Relaxed crystal structures

Sr3Lu2O6 (R-3c), relaxed in r2SCAN:
{"group": "R-3c", "cell": {"a": 10.006, "c": 11.708}, "sites": [["Sr", "18e", 0.3582, 0, 0.25], ["Lu", "6a", 0, 0, 0.25], ["Lu", "6b", 0, 0, 0], ["O", "36f", 0.1767, 0.0197, 0.1201]]}

Ba3Lu2O6 (R-3c), relaxed in r2SCAN:
{"group": "R-3c", "cell": {"a": 10.524, "c": 11.899}, "sites": [["Ba", "18e", 0.3569, 0, 0.25], ["Lu", "6a", 0, 0, 0.25], ["Lu", "6b", 0, 0, 0], ["O", "36f", 0.1689, 0.0204, 0.1211]]}

Lu2Th2O7 (Fd-3m), relaxed in r2SCAN:
{"group": "Fd-3m", "origin": 2, "cell": {"a": 10.83}, "sites": [["Th", "16d", 0.5, 0.5, 0.5], ["Lu", "16c", 0, 0, 0], ["O", "48f", 0.3555, 0.125, 0.125], ["O", "8b", 0.375, 0.375, 0.375]]}

PbLu2O4 (Pnma), relaxed in r2SCAN:
{"group": "Pnma", "cell": {"a": 10.101, "b": 3.342, "c": 11.881}, "sites": [["Pb", "4c", 0.7532, 0.25, 0.6353], ["Lu", "4c", 0.4201, 0.25, 0.1124], ["Lu", "4c", 0.4265, 0.25, 0.6153], ["O", "4c", 0.2073, 0.25, 0.1469], ["O", "4c", 0.117, 0.25, 0.4802], ["O", "4c", 0.5203, 0.25, 0.7828], ["O", "4c", 0.421, 0.25, 0.4276]]}

Na3LuO3 (P63/mmc), relaxed in r2SCAN:
{"group": "P6_3/mmc", "cell": {"a": 6.415, "c": 5.752}, "sites": [["Lu", "2a", 0, 0, 0], ["Na", "6g", 0.5, 0, 0], ["O", "6h", 0.1551, 0.3102, 0.25]]}

Ba3Lu2O6 (R-3c), relaxed in PBEsol:
{"group": "R-3c", "cell": {"a": 10.421, "c": 11.834}, "sites": [["Ba", "18e", 0.357, 0, 0.25], ["Lu", "6a", 0, 0, 0.25], ["Lu", "6b", 0, 0, 0], ["O", "36f", 0.17, 0.0206, 0.1211]]}

Ba3Lu2O6 (Pmmn), relaxed in r2SCAN:
{"group": "Pmmn", "origin": 2, "cell": {"a": 4.19, "b": 22.678, "c": 8.342}, "sites": [["Ba", "2b", 0.75, 0.25, 0.1158], ["Ba", "2b", 0.75, 0.25, 0.6246], ["Ba", "4e", 0.75, 0.0607, 0.1212], ["Ba", "4e", 0.75, 0.0577, 0.6192], ["Lu", "4e", 0.25, 0.1544, 0.3714], ["Lu", "4e", 0.25, 0.1524, 0.8801], ["O", "2a", 0.25, 0.25, 0.4147], ["O", "2a", 0.25, 0.25, 0.8538], ["O", "4e", 0.25, 0.0577, 0.3966], ["O", "4e", 0.25, 0.0531, 0.8813], ["O", "4e", 0.75, 0.1528, 0.4299], ["O", "4e", 0.75, 0.1508, 0.8232], ["O", "4e", 0.25, 0.1594, 0.1252]]}
